Relaxed crystal structures

Nd2PdO4 (P21/c), no spin, relaxed in r2SCAN:
{"group": "P2_1/c", "cell": {"a": 6.757, "b": 5.663, "c": 5.686, "beta": 111.5}, "sites": [["Nd", "4e", 0.6906, -0.0077, 0.3335], ["Pd", "2a", 0, 0, 0], ["O", "4e", 0.5086, 0.2502, 0.4956], ["O", "4e", 0.9824, 0.6951, 0.1879]]}

NdCdAsO (P4/nmm), relaxed in r2SCAN:
{"group": "P4/nmm", "origin": 2, "cell": {"a": 4.173, "c": 9.253}, "sites": [["Nd", "2c", 0.25, 0.25, 0.1209], ["Cd", "2b", 0.75, 0.25, 0.5], ["As", "2c", 0.25, 0.25, 0.6947], ["O", "2a", 0.75, 0.25, 0]]}

Li3NdAs2 (P-3m1), relaxed in r2SCAN:
{"group": "P-3m1", "cell": {"a": 4.299, "c": 6.955}, "sites": [["Nd", "1a", 0, 0, 0], ["As", "2d", "1/3", "2/3", 0.2577], ["Li", "2d", "1/3", "2/3", 0.6417], ["Li", "1b", 0, 0, 0.5]]}

KNdTe2 (R-3m), relaxed in r2SCAN:
{"group": "R-3m", "cell": {"a": 4.616, "c": 24.569}, "sites": [["Nd", "3a", 0, 0, 0], ["K", "3b", 0, 0, 0.5], ["Te", "6c", 0, 0, 0.2612]]}

NdYZn2As2O2 (R3m), relaxed in r2SCAN:
{"group": "R3m", "cell": {"a": 4.002, "c": 31.298}, "sites": [["Nd", "3a", 0, 0, 0.3805], ["Y", "3a", 0, 0, 0.6226], ["Zn", "3a", 0, 0, 0.1983], ["Zn", "3a", 0, 0, 0.8072], ["As", "3a", 0, 0, 0.1145], ["As", "3a", 0, 0, 0.8908], ["O", "3a", 0, 0, 0.3057], ["O", "3a", 0, 0, 0.6936]]}

NdCdAsO (R-3m), relaxed in r2SCAN:
{"group": "R-3m", "cell": {"a": 4.202, "c": 32.425}, "sites": [["Nd", "6c", 0, 0, 0.3774], ["Cd", "6c", 0, 0, 0.1963], ["As", "6c", 0, 0, 0.1066], ["O", "6c", 0, 0, 0.3068]]}

NdZnAsO (R-3m), relaxed in r2SCAN:
{"group": "R-3m", "cell": {"a": 4.018, "c": 32.579}, "sites": [["Nd", "6c", 0, 0, 0.2878], ["Zn", "6c", 0, 0, 0.1916], ["As", "6c", 0, 0, 0.1128], ["O", "6c", 0, 0, 0.3611]]}

NdZnAsO (P63mc), relaxed in r2SCAN:
{"group": "P6_3mc", "cell": {"a": 4.045, "c": 10.7}, "sites": [["Nd", "2b", "1/3", "2/3", 0.766], ["Zn", "2a", 0, 0, 0.0021], ["As", "2b", "1/3", "2/3", 0.0668], ["O", "2a", 0, 0, 0.3129]]}
